Relaxed surfaces of MnB4 (Pnnm)

Miller indices refer to the conventional cell with roughly a = 4.6 Å, b = 5.3 Å, c = 2.9 Å. A slab's termination, or an adsorbate's site, needn't be the most stable one. Unless it was free, the lattice is the bulk crystal's, which may come from another functional.

A (101) slab (24 B and 6 Mn atoms), relaxed in RPBE:
30
Lattice="5.3847 0 0 0 5.498 0 0 0 20.4336" pbc="T T F"
B 1.735 2.683 7.239
B 0.958 5.432 7.239
B 3.336 2.399 7.475
B 4.741 5.148 7.475
Mn 0.018 1.682 7.879
Mn 2.675 4.431 7.879
B 2.003 1.06 8.031
B 0.689 3.809 8.031
B 3.669 0.789 8.248
B 4.408 3.538 8.248
B 0.984 1.37 9.65
B 1.708 4.119 9.65
B 4.683 1.087 9.833
B 3.395 3.836 9.833
Mn 2.692 0.436 10.217
Mn 0 3.185 10.217
B 1.99 2.534 10.601
B 0.702 5.283 10.601
B 3.677 2.251 10.783
B 4.401 5 10.783
B 1.716 0.084 12.186
B 0.977 2.833 12.186
B 4.695 2.561 12.403
B 3.382 5.31 12.402
Mn 2.71 1.939 12.554
Mn 5.367 4.688 12.554
B 0.643 1.222 12.959
B 2.049 3.971 12.959
B 4.427 0.939 13.195
B 3.65 3.688 13.195

A (101) slab with N added as an adsorbate (24 B, 6 Mn and 1 N atoms), relaxed in RPBE with the first 16 atoms held:
31
Lattice="5.3847 0 0 0 5.498 0 0 0 20.4336" pbc="T T F"
B 1.735 2.682 5.989
B 0.958 5.431 5.989
B 3.336 2.398 6.225
B 4.741 5.148 6.225
Mn 0.018 1.682 6.629
Mn 2.675 4.431 6.629
B 2.003 1.06 6.781
B 0.689 3.809 6.781
B 3.669 0.788 6.998
B 4.408 3.537 6.997
B 0.984 1.37 8.4
B 1.708 4.119 8.4
B 4.683 1.087 8.583
B 3.395 3.836 8.583
Mn 2.692 0.436 8.967
Mn 0 3.185 8.967
B 1.996 2.542 9.366
B 0.709 5.281 9.372
B 3.677 2.257 9.548
B 4.4 5.003 9.544
B 0.991 2.825 10.901
B 1.75 0.031 10.987
B 4.706 2.536 11.119
B 3.386 5.312 11.1
Mn 2.712 1.896 11.287
Mn 5.344 4.659 11.302
B 0.644 1.194 11.668
B 1.979 3.97 11.836
B 4.431 0.912 11.898
B 3.781 3.644 12.19
N 2.659 3.32 12.968

A (110) slab (24 B and 6 Mn atoms, net moment 0.1 μB), relaxed in r2SCAN with the first 10 atoms held:
30
Lattice="2.9377 0 0 0 7.0411 0 0 0 23.8665" pbc="T T F"
B 1.469 3.051 10.621
B 0 6.988 10.675
B 0 2.004 10.923
B 1.469 5.941 10.977
B 1.469 4.466 11.835
B 0 0.937 12.255
Mn 1.469 2.474 12.54
Mn 0 5.995 12.54
B 0 4.012 12.825
B 1.469 0.482 13.245
B 1.469 0.006 7.18
B 0 3.992 7.266
B 1.469 3.001 7.417
B 0 6.042 7.382
B 1.469 1.446 8.22
B 0 4.983 8.702
Mn 0 2.986 9.043
Mn 1.469 6.526 9.075
B 0 1.014 9.35
B 1.469 4.523 9.753
B 0 2.94 14.134
B 1.469 6.041 14.111
B 0 4.95 14.404
B 1.469 1.91 14.489
B 1.469 0.416 15.366
Mn 0 1.921 15.972
B 0 4.001 15.989
Mn 1.469 5.441 15.966
B 0 6.961 16.171
B 1.469 3.358 16.419

A (121) slab (48 B and 12 Mn atoms, net moment 1.4 μB), relaxed in r2SCAN:
60
Lattice="5.4529 0 0 -2.2877 7.2782 0 0 0 24.9066" pbc="T T F"
B 0.123 0.352 7.397
B 0.406 1.982 7.403
B 1.739 1.015 7.683
Mn 3.769 1.958 7.943
B 0.242 5.111 7.878
B 0 3.48 7.951
Mn 2.623 5.764 8.012
B -0.747 6.614 8.109
B 1.694 2.494 8.555
B 2.919 3.784 8.583
B 4.354 0.238 9.041
B 0.833 6.193 8.964
B -1.04 3.375 9.517
B -1.878 6.629 9.512
Mn 2.218 0.474 9.842
Mn 1.065 4.153 9.755
B 3.196 4.891 9.896
B 4.051 1.627 9.981
B 1.341 2.166 10.396
B 0.159 0.751 10.51
B -0.714 4.499 10.809
B 0.505 5.896 10.79
B 2.027 5.011 11.303
B 2.906 1.716 11.378
Mn -0.416 2.532 11.51
Mn -1.551 6.162 11.53
B 1.658 3.264 11.706
B 0.238 7.257 11.809
B 5.25 0.502 12.276
B 1.793 6.358 12.331
B 3.196 2.819 12.63
B -1.088 4.24 12.576
B 0.467 3.341 13.098
B 1.335 0.056 13.2
Mn 3.409 0.788 13.397
Mn 2.257 4.437 13.376
B 0.087 1.604 13.529
B -1.322 5.588 13.603
B 0.2 4.703 14.117
B 1.419 6.1 14.097
B 2.834 2.569 14.397
B 1.652 1.154 14.51
B 4.395 1.694 14.926
B 2.962 5.708 15.01
Mn 0.775 2.846 15.065
Mn -0.36 6.446 15.152
B 2.583 3.97 15.395
B 1.745 7.223 15.389
B 4.092 3.082 15.866
B -0.128 4.406 15.942
B 3.239 6.814 16.324
B 1.299 0.826 16.352
B 1.453 3.984 16.798
Mn 3.535 4.834 16.895
Mn 4.677 1.362 16.963
B 0.463 5.488 17.028
B 0.705 7.119 16.956
B 1.253 2.305 17.223
B 2.587 1.339 17.504
B 2.87 2.968 17.509

A (211) slab (56 B and 14 Mn atoms, net moment 1 μB), relaxed in r2SCAN with the first 26 atoms held:
70
Lattice="6.0911 0 0 -2.8336 6.8989 0 0 0 26.1326" pbc="T T F"
Mn 1.841 2.701 10.935
Mn 3.47 6.15 10.935
B 1.937 0.469 10.996
B 0.361 1.375 11.196
B 3.407 1.281 11.302
B -1.301 4.421 11.445
B 3.566 2.9 12.138
B -1.142 6.04 12.281
B 1.903 5.946 12.387
Mn 4.886 1.171 12.648
Mn 0.424 4.62 12.648
B 0.327 6.852 12.587
B 0.521 2.389 12.71
B -1.055 3.295 12.91
B 1.99 3.201 13.016
B 3.373 6.341 13.159
B 2.149 4.82 13.852
B 0.275 1.061 13.995
B 3.32 0.967 14.101
B 1.744 1.873 14.3
Mn 3.47 3.091 14.362
B -0.896 4.309 14.424
Mn -0.993 6.54 14.362
B 3.619 5.215 14.623
B 0.573 5.121 14.729
B 4.79 1.362 14.872
B 3.083 0.176 7.218
B -0.008 0.317 7.412
B 4.547 0.974 7.381
Mn 0.115 2.399 7.612
Mn 1.835 5.758 7.641
B 1.835 3.673 7.704
B 0.309 4.528 7.772
B 1.577 0.609 7.884
B 3.293 4.39 7.929
B 3.642 5.953 8.6
B 4.684 2.149 8.845
B 1.676 2.234 8.773
B 3.157 3.03 9.141
Mn -1.195 4.213 9.197
Mn 3.228 0.817 9.272
B 0.498 5.48 9.302
B -1.062 6.371 9.478
B 1.985 6.297 9.589
B 0.082 2.481 9.75
B 4.993 1.004 10.412
B 0.274 4.122 10.557
B 3.317 4.03 10.661
B 1.739 4.942 10.87
B 0.785 6.764 15.536
B -1.127 2.938 15.7
B 1.926 2.862 15.844
B 0.333 3.779 15.948
Mn 0.475 1.522 16.013
Mn 2.067 5 16.033
B -2.285 6.169 16.199
B 5.1 0.185 16.423
B 2.027 0.082 16.508
B 3.363 3.258 16.663
B 2.159 1.694 17.362
B -1.079 5.56 17.546
B 0.46 4.824 17.6
B 3.512 4.825 17.625
Mn -0.921 3.392 17.654
Mn 0.743 6.844 17.664
B 3.755 1.95 17.87
B 5.284 1.234 17.966
B 0.602 1.997 18.293
B 1.954 4.997 18.268
B 1.059 3.552 18.514

A (210) slab (40 B and 10 Mn atoms, net moment 0.5 μB), relaxed in r2SCAN with the first 19 atoms held:
50
Lattice="2.9377 0 0 0 11.6187 0 0 0 24.5071" pbc="T T F"
B 0 0.31 10.409
B 1.469 1.399 10.435
B 0 6.557 10.716
Mn 0 8.534 11.038
B 0 10.511 11.36
B 1.469 4.05 11.64
B 0 5.139 11.666
B 1.469 2.386 12.017
Mn 1.469 0.274 12.093
B 1.469 9.781 12.169
B 0 7.027 12.519
B 1.469 8.117 12.545
B 0 1.656 12.826
Mn 0 3.633 13.147
B 0 5.61 13.469
B 0 0.238 13.776
B 1.469 10.768 13.75
B 1.469 9.103 14.126
Mn 1.469 6.992 14.202
B 1.469 2.285 7.404
B 0 3.332 7.573
B 0 8.602 7.576
B 1.469 0.649 7.797
Mn 1.469 10.092 7.883
B 1.469 7.908 7.972
B 0 5.125 8.227
B 1.469 6.186 8.159
B 0 11.481 8.433
Mn 0 1.83 8.99
B 0 3.798 9.244
B 1.469 8.942 9.514
B 0 10.085 9.552
B 1.469 7.27 9.856
Mn 1.469 5.189 9.99
B 1.469 3.068 10.092
B 1.469 4.898 14.326
B 0 2.079 14.635
B 1.469 3.218 14.69
B 0 8.378 14.957
Mn 0 10.335 15.194
B 0 0.678 15.735
B 1.469 6.017 16.006
B 0 7.071 16.004
Mn 1.469 2.041 16.279
B 1.469 4.193 16.274
B 1.469 11.51 16.395
B 0 8.863 16.633
B 1.469 9.894 16.806
B 0 3.456 16.874
Mn 0 5.402 17.326

A (120) slab (40 B and 10 Mn atoms, net moment 3.8 μB), relaxed in r2SCAN with the first 17 atoms held:
50
Lattice="2.9377 0 0 0 10.625 0 0 0 25.5813" pbc="T T F"
B 1.469 2.968 10.766
B 0 5.593 10.82
B 1.469 4.703 11.449
B 0 10.138 11.52
Mn 1.469 8.592 11.754
B 0 7.045 11.988
B 1.469 1.856 12.06
B 0 0.965 12.688
B 1.469 3.59 12.742
Mn 0 5.266 12.908
B 1.469 6.941 13.073
B 0 9.566 13.127
B 0 3.486 13.827
B 1.469 8.675 13.756
Mn 1.469 1.939 14.061
B 0 0.393 14.296
B 1.469 5.828 14.367
Mn 1.469 0.718 7.036
B 1.469 4.572 7.489
B 0 9.888 7.519
B 0 3.632 8.043
B 1.469 6.16 8.039
Mn 0 7.954 8.287
B 1.469 9.613 8.419
B 0 1.7 8.486
B 1.469 0.765 9.094
B 0 6.132 9.162
Mn 1.469 4.605 9.492
B 0 3.049 9.632
B 1.469 8.463 9.712
B 0 7.572 10.358
B 1.469 10.229 10.397
Mn 0 1.277 10.601
B 0 4.904 15.004
B 1.469 7.557 15.061
Mn 0 9.238 15.21
B 1.469 0.321 15.386
B 0 2.912 15.444
B 1.469 2.014 16.071
B 0 7.462 16.196
Mn 1.469 5.894 16.328
B 0 4.333 16.651
B 1.469 9.723 17.039
B 1.469 0.836 17.244
B 0 8.776 17.386
Mn 0 2.511 17.497
B 0 10.487 17.561
B 1.469 4.292 17.768
B 0 6.841 17.791
B 1.469 5.89 18.328

A (211) slab (56 B and 14 Mn atoms, net moment 1.8 μB), relaxed in r2SCAN:
70
Lattice="6.0911 0 0 -2.8336 6.8989 0 0 0 25.5825" pbc="T T F"
B 3.041 3.152 7.374
B -1.263 6.836 7.401
B -0.023 3.377 7.517
B -1.573 4.032 7.529
B 3.083 0.698 7.73
Mn 0.142 5.437 7.72
Mn 4.667 1.96 7.762
B 0.111 0.548 7.884
B 1.806 6.741 7.889
B 1.562 3.657 8.033
B 0.326 2.139 8.772
B -1.422 5.281 8.938
B 1.675 5.299 8.911
B 3.115 6.117 9.324
B 3.327 1.645 9.42
Mn 3.246 3.884 9.392
Mn 1.558 0.474 9.464
B 1.764 2.564 9.597
B 4.813 2.453 9.731
B 0.065 5.552 9.889
B -1.112 4.062 10.554
B 3.1 0.298 10.696
B 0.038 0.193 10.833
B 4.564 1.114 11.018
Mn 0.25 2.266 11.045
B 1.924 3.545 11.131
Mn 1.824 5.776 11.079
B 0.335 4.448 11.309
B 3.407 4.352 11.433
B 1.525 0.573 11.616
B 3.555 5.958 12.296
B 1.707 2.218 12.417
B 4.748 2.106 12.524
B 3.174 3.023 12.731
Mn 3.258 0.781 12.791
Mn -1.205 4.23 12.791
B 0.508 5.437 12.852
B -1.066 6.355 13.059
B 1.974 6.242 13.165
B 0.127 2.502 13.287
B 4.99 0.988 13.966
B 0.275 4.108 14.149
B 3.347 4.012 14.273
Mn 1.857 2.684 14.503
B 1.758 4.915 14.451
Mn 3.431 6.194 14.538
B 1.951 0.447 14.564
B 0.386 1.368 14.749
B 3.416 1.263 14.886
B -1.297 4.398 15.028
B 3.617 2.908 15.693
B -1.131 6.007 15.851
B 1.918 5.896 15.986
Mn 4.957 1.087 16.119
Mn 0.436 4.576 16.19
B 0.355 6.815 16.163
B 0.566 2.344 16.258
B -0.988 3.179 16.644
B 2.007 3.161 16.672
B 3.356 6.321 16.81
B 2.12 4.804 17.55
B 0.313 1.013 17.699
B 1.875 1.719 17.693
Mn -0.985 6.5 17.821
B 3.432 0.863 17.852
Mn 3.539 3.023 17.863
B -0.837 4.429 18.053
B 3.704 5.084 18.065
B 4.944 1.624 18.181
B 0.64 5.308 18.209
